Relaxed surfaces of Cs3MnHg2Cl9 (P-3m1)

Miller indices refer to the conventional cell with roughly a = 7.4 Å, c = 9.0 Å. A slab's termination, or an adsorbate's site, needn't be the most stable one. Unless it was free, the lattice is the bulk crystal's, which may come from another functional.

A (10-10) slab (36 Cl, 12 Cs, 8 Hg and 4 Mn atoms), relaxed in r2SCAN+rVV10 with the first 24 atoms held:
60
Lattice="11.6421 0 0 2.3369 11.4051 0 0 0 29.1274" pbc="T T F"
Cl 3.584 0.467 12.402
Cl 1.177 3.417 12.402
Cl 10.574 6.17 12.402
Cl 8.166 9.12 12.402
Cl 6.935 0.909 13.428
Cl 2.283 6.612 13.428
Hg 1.22 0.995 13.501
Cs 4.669 3.809 13.501
Hg 8.209 6.698 13.501
Cs 11.658 9.512 13.501
Cl 10.479 1.426 14.564
Cl 8.153 4.277 14.564
Cl 5.826 7.128 14.564
Cl 3.5 9.979 14.564
Hg 8.096 1.856 15.626
Cs 11.637 4.745 15.626
Hg 3.443 7.559 15.626
Cs 6.984 10.447 15.626
Cl 2.381 1.942 15.7
Cl 9.37 7.645 15.7
Cl 5.732 2.384 16.725
Cl 3.486 5.136 16.725
Cl 12.721 8.087 16.725
Cl 10.476 10.839 16.725
Cl 7.613 4.695 7.808
Cl 2.961 10.398 7.808
Hg 5.735 4.707 9.178
Hg 12.724 10.409 9.178
Cs 2.386 1.783 9.376
Cl 11.681 4.634 9.388
Cs 9.375 7.485 9.376
Cl 7.029 10.336 9.388
Cl 3.575 5.119 10.066
Cl 10.564 10.822 10.066
Cl 5.906 2.193 10.346
Cl 12.895 7.895 10.346
Mn 12.688 5.652 11.287
Mn 8.036 11.354 11.287
Cl 11.652 0.104 11.354
Cs 9.278 2.897 11.42
Cl 6.999 5.806 11.354
Cs 4.625 8.6 11.42
Cs 11.604 0.047 17.706
Cs 6.952 5.749 17.706
Cl 9.212 2.862 17.774
Mn 3.567 2.962 17.841
Cl 4.56 8.564 17.774
Mn 10.556 8.665 17.841
Cl 1.325 3.211 18.782
Cl 8.315 8.914 18.782
Cl 3.581 0.381 19.054
Cl 10.571 6.083 19.054
Cl 4.766 3.746 19.739
Cl 11.755 9.449 19.739
Cs 7.089 0.875 19.752
Cs 2.436 6.578 19.752
Hg 10.54 3.886 19.949
Hg 5.888 9.588 19.949
Cl 10.169 2.051 21.327
Cl 5.517 7.753 21.327

A (10-12) slab (54 Cl, 18 Cs, 12 Hg and 6 Mn atoms), relaxed in r2SCAN+rVV10 with the first 34 atoms held:
90
Lattice="14.7195 0 0 0 15.6163 0 0 0 27.4252" pbc="T T F"
Cl 1.84 13.015 11.872
Cl 5.52 13.015 11.872
Cl 9.2 13.015 11.872
Cl 12.88 13.015 11.872
Cl 0 3.449 12.389
Cl 7.36 3.449 12.389
Cs 3.68 3.464 12.495
Cs 11.04 3.464 12.495
Hg 0 11.238 12.543
Hg 7.36 11.238 12.543
Cl 1.904 9.476 13.131
Cl 5.456 9.476 13.131
Cl 9.264 9.476 13.131
Cl 12.816 9.476 13.131
Cs 0 0 13.713
Cl 3.68 0 13.713
Cs 7.36 0 13.713
Cl 11.04 0 13.713
Mn 3.68 7.808 13.713
Mn 11.04 7.808 13.713
Cl 1.904 6.141 14.294
Cl 5.456 6.141 14.294
Cl 9.264 6.141 14.294
Cl 12.816 6.141 14.294
Hg 0 4.378 14.882
Hg 7.36 4.378 14.882
Cs 3.68 12.152 14.93
Cs 11.04 12.152 14.93
Cl 0 12.168 15.036
Cl 7.36 12.168 15.036
Cl 1.84 2.601 15.553
Cl 5.52 2.601 15.553
Cl 9.2 2.601 15.553
Cl 12.88 2.601 15.553
Cl 5.273 7.785 8.127
Cl 12.635 7.783 8.129
Hg 4.222 5.81 8.709
Hg 11.583 5.808 8.709
Cl 3.653 13.745 8.78
Cl 11.012 13.748 8.781
Cl 6.78 4.363 8.898
Cl 14.14 4.361 8.899
Cs 7.325 13.778 9.015
Cs 14.684 13.777 9.015
Cl 2.999 3.893 9.067
Cl 10.359 3.893 9.067
Cl 0.041 10.407 10.054
Cl 7.401 10.407 10.054
Mn 7.276 2.543 10.191
Mn 14.639 2.54 10.192
Cs 3.722 10.392 10.191
Cs 11.082 10.392 10.191
Cl 1.658 0.974 10.391
Cl 5.455 1.042 10.448
Cl 9.015 0.977 10.391
Cl 12.816 1.042 10.449
Hg 3.654 14.764 11.092
Hg 11.013 14.765 11.093
Cs 7.357 7.051 11.279
Cs 14.717 7.05 11.279
Cl 11.01 6.95 11.374
Cl 3.651 6.95 11.374
Cs 7.357 8.564 16.147
Cs 14.717 8.564 16.147
Cl 3.651 8.666 16.05
Cl 11.011 8.666 16.05
Hg 3.654 0.845 16.323
Hg 11.015 0.844 16.323
Cl 1.657 14.637 17.036
Cl 5.456 14.57 16.982
Cl 9.017 14.637 17.036
Cl 12.818 14.568 16.982
Cs 3.722 5.221 17.234
Cs 11.082 5.22 17.234
Mn 7.278 13.072 17.236
Mn 14.639 13.07 17.236
Cl 0.041 5.209 17.372
Cl 7.401 5.209 17.372
Cs 7.324 1.835 18.407
Cs 14.684 1.835 18.407
Cl 3.003 11.722 18.358
Cl 10.363 11.722 18.358
Cl 6.784 11.249 18.526
Cl 14.144 11.247 18.527
Cl 3.652 1.862 18.635
Cl 11.013 1.861 18.634
Hg 4.226 9.805 18.717
Hg 11.585 9.805 18.716
Cl 5.275 7.829 19.296
Cl 12.634 7.829 19.296

A (11-22) slab (72 Cl, 24 Cs, 16 Hg and 8 Mn atoms), relaxed in r2SCAN+rVV10 with the first 44 atoms held:
120
Lattice="12.7474 0 0 0 23.2841 0 0 0 27.7851" pbc="T T F"
Cl 5.348 5.83 11.901
Cl 5.348 17.472 11.901
Cl 11.722 5.91 12
Cl 11.722 17.553 12
Cl 0 2.326 12.467
Cs 6.374 2.326 12.467
Mn 0 8.147 12.467
Cl 0 13.968 12.467
Cs 6.374 13.968 12.467
Mn 0 19.789 12.467
Cl 1.025 10.384 12.934
Cl 1.025 22.026 12.934
Cl 7.399 10.465 13.033
Cl 7.399 22.107 13.033
Cl 2.051 7.033 13.376
Cs 8.498 6.973 13.425
Cs 8.498 18.615 13.425
Cl 2.051 18.675 13.376
Hg 2.125 1.106 13.462
Hg 2.125 12.749 13.462
Cl 3.187 3.489 13.893
Cl 9.561 3.489 13.893
Cl 3.187 15.131 13.893
Cl 9.561 15.131 13.893
Hg 4.249 5.872 14.323
Hg 4.249 17.514 14.323
Cs 10.623 0.005 14.36
Cl 4.323 11.588 14.409
Cs 10.623 11.647 14.36
Cl 4.323 23.23 14.409
Cl 11.722 8.156 14.752
Cl 11.722 19.798 14.752
Cl 5.348 8.237 14.851
Cl 5.348 19.879 14.851
Cs 0 4.653 15.318
Cl 6.374 4.653 15.318
Mn 6.374 10.474 15.318
Cs 0 16.295 15.318
Cl 6.374 16.295 15.318
Mn 6.374 22.116 15.318
Cl 7.399 1.068 15.785
Cl 7.399 12.71 15.785
Cl 1.025 1.149 15.884
Cl 1.025 12.791 15.884
Hg 3.849 12.926 7.905
Cl 10.121 21.906 7.901
Cl 2.851 22.19 8.036
Cl 4.363 3.234 8.144
Hg 3.729 1.027 8.249
Cl 4.425 6.659 8.611
Cl 4.627 18.596 8.716
Cs 10.641 6.712 8.919
Cl 12.108 15.392 8.898
Cs 10.718 18.637 8.874
Cl 5.592 15.566 9.051
Hg 8.31 22.633 9.18
Cl 11.519 3.472 9.326
Cl 6.537 11.552 9.497
Cl 6.144 0.04 9.709
Mn 6.285 5.971 9.704
Mn 6.369 17.577 9.673
Cs 0.138 11.852 9.792
Cs 12.675 0.006 9.903
Cl 7.968 4.379 9.911
Cl 7.621 7.913 9.927
Cl 7.451 19.607 9.909
Cl 0.809 8.273 10.203
Cl 8.348 16.554 10.36
Cl 0.982 19.764 10.373
Hg 8.427 10.577 10.488
Cs 2.329 16.282 10.576
Cs 2.076 4.704 10.655
Cl 9.614 13.109 10.984
Cl 9.458 0.887 11.105
Cl 3.178 1.178 11.064
Cl 3.199 12.752 11.102
Hg 10.854 15.27 11.099
Cl 10.506 9.569 11.222
Cs 4.233 9.32 11.398
Hg 10.403 3.353 11.532
Cs 4.27 20.941 11.482
Cl 10.83 20.804 11.647
Cl 8.291 21.101 16.138
Hg 8.718 15.267 16.253
Cs 2.103 20.964 16.303
Cs 2.141 9.302 16.388
Cl 8.616 9.052 16.564
Hg 8.266 3.351 16.686
Cl 3.175 5.869 16.683
Cl 3.196 17.443 16.721
Cl 9.663 17.735 16.68
Cl 9.507 5.511 16.802
Cs 4.298 13.917 17.13
Cs 4.044 2.339 17.209
Hg 10.695 8.044 17.298
Cl 10.772 2.065 17.424
Cl 5.392 22.141 17.412
Cl 5.565 10.348 17.583
Cl 11.5 10.709 17.859
Cl 11.155 14.243 17.876
Cs 6.446 18.615 17.882
Cl 11.667 22.295 17.873
Cs 6.236 6.77 17.993
Mn 0.003 1.039 18.112
Mn 0.09 12.651 18.081
Cl 0.23 18.58 18.078
Cl 12.585 7.069 18.287
Cl 7.604 15.15 18.459
Hg 10.809 19.27 18.604
Cl 0.78 3.049 18.738
Cl 7.011 3.23 18.887
Cs 8.481 11.91 18.866
Cs 8.402 23.267 18.911
Cl 1.744 0.019 19.067
Cl 1.95 11.962 19.174
Hg 2.646 17.595 19.537
Cl 2.011 15.388 19.643
Cl 3.524 19.716 19.749
Hg 2.523 5.688 19.875
Cl 9 19.997 19.885

A (20-21) slab (72 Cl, 24 Cs, 16 Hg and 8 Mn atoms), relaxed in r2SCAN+rVV10 with the first 42 atoms held:
120
Lattice="14.7195 0 0 3.6799 19.134 0 0 0 28.3994" pbc="T T F"
Hg 3.68 9.282 12.22
Hg 11.04 9.282 12.22
Cl 1.84 7.444 12.697
Cl 5.52 7.444 12.697
Cl 9.2 7.444 12.697
Cl 12.88 7.444 12.697
Cl 3.68 17.011 12.697
Cs 7.36 17.011 12.697
Cl 11.04 17.011 12.697
Cs 14.719 17.011 12.697
Hg 7.36 5.606 13.174
Hg 14.719 5.606 13.174
Cl 7.36 13.431 13.607
Cl 14.719 13.431 13.607
Cl 1.904 3.827 13.712
Cl 5.456 3.827 13.712
Cl 9.264 3.827 13.712
Cl 12.816 3.827 13.712
Cs 3.68 13.479 13.703
Cs 11.04 13.479 13.703
Mn 3.68 2.13 14.2
Mn 11.04 2.13 14.2
Cl 1.904 0.432 14.688
Cl 5.456 0.432 14.688
Cl 9.264 0.432 14.688
Cl 12.816 0.432 14.688
Cs 7.36 9.914 14.697
Cs 14.719 9.914 14.697
Cl 3.68 9.962 14.792
Cl 11.04 9.962 14.792
Hg 3.68 17.788 15.225
Hg 11.04 17.788 15.225
Cs 3.68 6.382 15.702
Cl 7.36 6.382 15.702
Cs 11.04 6.382 15.702
Cl 14.719 6.382 15.702
Cl 5.52 15.949 15.702
Cl 9.2 15.949 15.702
Cl 12.88 15.949 15.702
Cl 16.559 15.949 15.702
Hg 7.36 14.111 16.179
Hg 14.719 14.111 16.179
Cl 13.514 5.871 7.536
Cl 1.806 3.035 8.191
Mn 14.393 3.958 8.412
Cl 5.277 2.085 8.591
Cl 9.089 2.568 8.712
Cl 7.506 11.777 8.734
Cl 12.889 2.213 8.817
Cs 3.579 11.856 8.797
Cs 11.035 11.963 8.949
Cl 14.744 11.956 8.876
Hg 10.386 0.693 9.063
Hg 3.393 0.816 9.064
Cl 10.415 18.118 9.103
Cl 14.841 17.652 9.253
Cl 5.425 18.319 9.501
Cl 5.793 14.49 9.583
Cl 3.677 8.574 9.727
Cl 11.036 8.617 9.734
Cs 14.636 8.427 9.775
Cs 7.367 8.522 9.957
Hg 11.374 16.26 10.099
Cs 11.003 4.924 10.643
Cl 14.814 4.888 10.648
Cl 12.875 14.488 10.636
Cl 16.546 14.533 10.624
Cs 3.771 4.893 10.699
Cl 7.332 5.015 10.677
Cl 9.139 14.482 10.671
Hg 4.14 15.731 10.696
Mn 7.501 12.688 10.961
Mn 14.797 12.675 11.14
Cl 5.516 11.333 11.636
Cs 14.679 1.478 11.737
Cs 7.288 1.55 11.711
Cl 3.625 1.416 11.847
Cl 9.129 11.091 11.831
Cl 12.978 11.137 11.784
Cl 16.543 11.117 11.82
Cl 11.03 1.379 11.857
Cl 3.69 2.882 16.543
Cl 11.094 2.844 16.554
Cl 5.42 12.257 16.618
Cl 9.27 12.303 16.569
Cl 16.575 12.276 16.581
Cs 7.432 2.707 16.688
Cs 14.76 2.783 16.656
Cl 12.882 12.061 16.765
Mn 3.601 10.717 17.26
Mn 10.896 10.703 17.438
Hg 14.258 7.661 17.704
Cl 9.257 8.91 17.728
Cl 11.069 18.376 17.723
Cs 14.629 18.501 17.699
Cl 1.854 8.859 17.777
Cl 5.525 8.905 17.763
Cl 3.583 18.511 17.751
Cs 7.393 18.467 17.757
Hg 7.014 7.125 18.303
Cs 11.033 14.87 18.442
Cs 3.764 14.969 18.624
Cl 7.364 14.776 18.665
Cl 14.724 14.82 18.674
Cl 12.605 8.902 18.815
Cl 12.976 5.071 18.901
Cl 3.603 5.748 19.147
Hg 11.329 3.439 19.335
Hg 4.347 3.562 19.336
Cl 7.979 5.27 19.297
Cs 7.365 11.43 19.448
Cl 3.656 11.437 19.525
Cl 1.827 2.068 19.581
Cs 14.82 11.536 19.601
Cl 5.629 1.677 19.688
Cl 10.892 11.614 19.666
Cl 9.445 2.171 19.81
Mn 0.333 0.312 19.984
Cl 12.915 1.224 20.215
Cl 4.904 17.536 20.853

A (01-11) slab (36 Cl, 12 Cs, 8 Hg and 4 Mn atoms, net moment 1.1 μB), relaxed in r2SCAN+rVV10 with the first 24 atoms held:
60
Lattice="7.3597 0 0 0 22.0904 0 0 0 26.7909" pbc="T T F"
Cl 3.68 9.719 11.638
Cl 0 20.765 11.638
Cs 0 9.825 11.654
Cs 3.68 20.87 11.654
Cl 1.904 6.779 12.46
Cl 5.456 6.779 12.46
Cl 1.776 17.824 12.46
Cl 5.584 17.824 12.46
Hg 0 1.166 12.569
Hg 3.68 12.211 12.569
Cl 0 3.678 13.395
Cs 3.68 3.678 13.395
Cs 0 14.723 13.395
Cl 3.68 14.723 13.395
Hg 0 6.19 14.222
Hg 3.68 17.235 14.222
Cl 1.904 0.577 14.331
Cl 5.456 0.577 14.331
Cl 1.776 11.622 14.331
Cl 5.584 11.622 14.331
Cs 3.68 8.576 15.137
Cs 0 19.621 15.137
Cl 0 8.682 15.153
Cl 3.68 19.727 15.153
Cl 3.68 0.326 7.744
Cs 0 21.786 8.395
Hg 3.68 2.394 8.831
Hg 0 13.572 8.982
Cl 1.797 19.021 9.222
Cl 5.562 19.021 9.222
Cl 3.68 4.688 9.286
Cl 1.96 7.744 9.285
Cl 5.4 7.744 9.285
Cs 0 5.002 10.048
Cl 0 16.089 9.966
Cs 3.68 16.085 9.995
Mn 0 18.426 10.632
Cl 1.792 1.826 10.743
Cl 5.567 1.826 10.743
Mn 3.68 7.516 10.761
Cl 1.838 12.916 10.866
Cl 5.521 12.916 10.866
Cl 1.783 5.585 16.088
Cl 5.577 5.585 16.088
Mn 0 10.904 16.12
Mn 3.68 21.959 16.07
Cl 2.018 16.841 16.471
Cl 5.342 16.841 16.471
Cs 0 2.304 16.714
Cs 3.68 13.128 16.826
Hg 0 15.59 16.919
Cl 3.68 2.59 17.119
Cl 0 13.262 17.444
Cl 1.931 21.639 17.516
Cl 5.429 21.639 17.516
Cl 1.8 10.374 17.608
Cl 5.56 10.374 17.608
Hg 3.68 4.826 17.878
Cs 0 7.61 18.445
Cl 3.68 6.704 19.275

A (10-10) slab (54 Cl, 18 Cs, 12 Hg and 6 Mn atoms), relaxed in r2SCAN+rVV10 with the first 34 atoms held:
90
Lattice="11.6421 0 0 2.3369 11.4051 0 0 0 35.5011" pbc="T T F"
Cl 10.479 1.426 14.564
Cl 8.153 4.277 14.564
Cl 5.826 7.128 14.564
Cl 3.5 9.979 14.564
Hg 8.096 1.856 15.626
Cs 11.637 4.745 15.626
Hg 3.443 7.559 15.626
Cs 6.984 10.447 15.626
Cl 2.381 1.942 15.7
Cl 9.37 7.645 15.7
Cl 5.732 2.384 16.725
Cl 3.486 5.136 16.725
Cl 12.721 8.087 16.725
Cl 10.476 10.839 16.725
Cs 0 0 17.751
Mn 3.495 2.851 17.751
Cl 9.316 2.851 17.751
Cs 6.989 5.703 17.751
Cl 4.663 8.554 17.751
Mn 10.484 8.554 17.751
Cl 3.503 0.566 18.776
Cl 1.258 3.318 18.776
Cl 10.493 6.269 18.776
Cl 8.247 9.021 18.776
Cl 4.609 3.76 19.801
Cl 11.598 9.463 19.801
Cs 6.995 0.958 19.875
Hg 10.536 3.846 19.875
Cs 2.342 6.66 19.875
Hg 5.883 9.549 19.875
Cl 10.479 1.426 20.937
Cl 8.153 4.277 20.937
Cl 5.826 7.128 20.937
Cl 3.5 9.979 20.937
Cl 7.944 4.528 8.023
Cl 3.291 10.23 8.023
Hg 5.887 4.719 9.085
Hg 12.876 10.421 9.085
Cs 2.467 1.833 9.431
Cs 9.456 7.535 9.431
Cl 11.745 4.661 9.453
Cl 7.092 10.364 9.453
Cl 3.683 5.246 9.683
Cl 10.672 10.949 9.683
Cl 5.876 2.232 10.393
Cl 12.866 7.935 10.393
Cl 11.657 0.184 11.362
Cs 9.293 2.94 11.368
Mn 12.699 5.697 11.358
Cl 7.004 5.886 11.362
Cs 4.641 8.642 11.368
Mn 8.047 11.399 11.358
Cl 1.428 3.474 12.42
Cl 8.417 9.177 12.42
Cl 3.604 0.441 12.534
Cl 10.594 6.143 12.534
Cl 7.074 0.879 13.318
Cl 2.421 6.582 13.318
Hg 1.198 1.04 13.513
Cs 4.77 3.806 13.505
Hg 8.187 6.743 13.513
Cs 11.76 9.509 13.505
Cs 2.3 1.797 21.995
Hg 5.729 4.739 21.989
Cs 9.29 7.5 21.995
Hg 12.719 10.442 21.989
Cl 11.692 4.659 22.181
Cl 7.04 10.361 22.181
Cl 5.829 2.265 22.965
Cl 12.818 7.967 22.965
Cl 3.296 5.004 23.083
Cl 10.285 10.707 23.083
Cl 11.457 0.026 24.139
Mn 5.846 0.115 24.145
Cs 9.231 2.896 24.133
Cl 6.804 5.728 24.139
Mn 1.193 5.817 24.145
Cs 4.579 8.599 24.133
Cl 3.619 0.4 25.108
Cl 10.608 6.103 25.108
Cl 1.106 3.156 25.815
Cl 8.096 8.858 25.815
Cl 7.051 0.846 26.049
Cl 2.399 6.549 26.049
Cs 4.695 3.661 26.071
Cs 11.684 9.364 26.071
Hg 1.181 0.891 26.416
Hg 8.171 6.594 26.416
Cl 7.943 4.543 27.482
Cl 3.291 10.245 27.482

A (10-12) slab (90 Cl, 30 Cs, 20 Hg and 10 Mn atoms), relaxed in r2SCAN+rVV10 with the first 54 atoms held:
150
Lattice="14.7195 0 0 0 15.6163 0 0 0 34.7886" pbc="T T F"
Cl 1.904 6.141 14.294
Cl 5.456 6.141 14.294
Cl 9.264 6.141 14.294
Cl 12.816 6.141 14.294
Hg 0 4.378 14.882
Hg 7.36 4.378 14.882
Cs 3.68 12.152 14.93
Cs 11.04 12.152 14.93
Cl 0 12.168 15.036
Cl 7.36 12.168 15.036
Cl 1.84 2.601 15.553
Cl 5.52 2.601 15.553
Cl 9.2 2.601 15.553
Cl 12.88 2.601 15.553
Cl 3.68 8.652 16.071
Cl 11.04 8.652 16.071
Hg 3.68 0.825 16.225
Hg 11.04 0.825 16.225
Cs 0 8.667 16.177
Cs 7.36 8.667 16.177
Cl 1.776 14.679 16.813
Cl 5.584 14.679 16.813
Cl 9.136 14.679 16.813
Cl 12.944 14.679 16.813
Cl 0 5.203 17.394
Cs 3.68 5.203 17.394
Cl 7.36 5.203 17.394
Cs 11.04 5.203 17.394
Mn 0 13.011 17.394
Mn 7.36 13.011 17.394
Cl 1.776 11.343 17.976
Cl 5.584 11.343 17.976
Cl 9.136 11.343 17.976
Cl 12.944 11.343 17.976
Cs 0 1.738 18.612
Cs 7.36 1.738 18.612
Hg 3.68 9.581 18.564
Hg 11.04 9.581 18.564
Cl 3.68 1.754 18.718
Cl 11.04 1.754 18.718
Cl 1.84 7.804 19.235
Cl 5.52 7.804 19.235
Cl 9.2 7.804 19.235
Cl 12.88 7.804 19.235
Cl 0 13.854 19.753
Cl 7.36 13.854 19.753
Hg 0 6.028 19.907
Hg 7.36 6.028 19.907
Cs 3.68 13.87 19.858
Cs 11.04 13.87 19.858
Cl 1.904 4.265 20.495
Cl 5.456 4.265 20.495
Cl 9.264 4.265 20.495
Cl 12.816 4.265 20.495
Cl 5.277 7.893 8.136
Cl 12.638 7.893 8.137
Hg 4.274 5.88 8.666
Hg 11.634 5.881 8.666
Cl 6.86 4.497 8.868
Cl 14.22 4.497 8.868
Cl 3.658 13.794 8.872
Cl 11.018 13.794 8.872
Cl 3.085 3.949 9.025
Cl 10.445 3.949 9.025
Cs 7.332 13.882 9.127
Cs 14.692 13.882 9.127
Cl 0.072 10.427 9.962
Cl 7.432 10.427 9.962
Mn 7.294 2.65 10.157
Mn 14.654 2.65 10.157
Cl 1.674 1.095 10.34
Cl 9.034 1.095 10.339
Cs 3.734 10.46 10.267
Cs 11.093 10.46 10.267
Cl 5.488 1.153 10.35
Cl 12.847 1.153 10.35
Hg 3.669 14.835 11.108
Hg 11.028 14.835 11.108
Cs 0.005 7.101 11.278
Cs 7.365 7.101 11.278
Cl 3.65 6.994 11.366
Cl 11.01 6.994 11.366
Cl 1.821 13.084 12.021
Cl 5.543 13.057 12.01
Cl 9.18 13.084 12.021
Cl 12.902 13.057 12.01
Cl 0.019 3.617 12.347
Cl 7.379 3.616 12.347
Hg 0.013 11.21 12.413
Hg 7.373 11.21 12.413
Cs 3.674 3.541 12.497
Cs 11.034 3.541 12.497
Cl 1.912 9.497 13.197
Cl 5.475 9.483 13.189
Cl 9.271 9.497 13.197
Cl 12.835 9.483 13.189
Cl 3.673 0.15 13.486
Cl 11.033 0.151 13.486
Cs 7.353 0.006 13.729
Cs 14.713 0.006 13.729
Mn 3.683 7.805 13.683
Mn 11.043 7.805 13.683
Mn 3.681 2.6 21.105
Mn 11.041 2.6 21.105
Cs 7.351 10.4 21.06
Cs 14.711 10.399 21.06
Cl 3.668 10.255 21.304
Cl 11.028 10.255 21.304
Cl 1.91 0.909 21.594
Cl 5.473 0.922 21.597
Cl 9.27 0.909 21.594
Cl 12.833 0.922 21.597
Cs 3.676 6.864 22.292
Cs 11.035 6.864 22.292
Cl 0.025 6.79 22.442
Cl 7.384 6.79 22.442
Hg 0.009 14.812 22.375
Hg 7.369 14.812 22.375
Cl 1.817 12.941 22.768
Cl 9.177 12.941 22.768
Cl 5.539 12.962 22.779
Cl 12.899 12.962 22.779
Cl 3.649 3.411 23.422
Cl 11.009 3.411 23.422
Cs 0.004 3.305 23.511
Cs 7.364 3.305 23.511
Hg 3.664 11.187 23.68
Hg 11.024 11.187 23.68
Cl 5.485 9.252 24.435
Cl 12.844 9.252 24.435
Cl 1.671 9.312 24.454
Cl 9.031 9.312 24.454
Cs 3.731 15.562 24.521
Cs 11.091 15.562 24.521
Mn 7.292 7.756 24.631
Mn 14.651 7.756 24.631
Cl 0.068 15.596 24.827
Cl 7.428 15.596 24.827
Cs 7.328 12.14 25.662
Cs 14.688 12.14 25.662
Cl 3.076 6.453 25.762
Cl 10.436 6.453 25.762
Cl 6.851 5.909 25.918
Cl 14.211 5.909 25.918
Cl 3.655 12.228 25.916
Cl 11.015 12.228 25.916
Hg 4.268 4.523 26.123
Hg 11.628 4.523 26.123
Cl 5.272 2.512 26.655
Cl 12.632 2.512 26.655
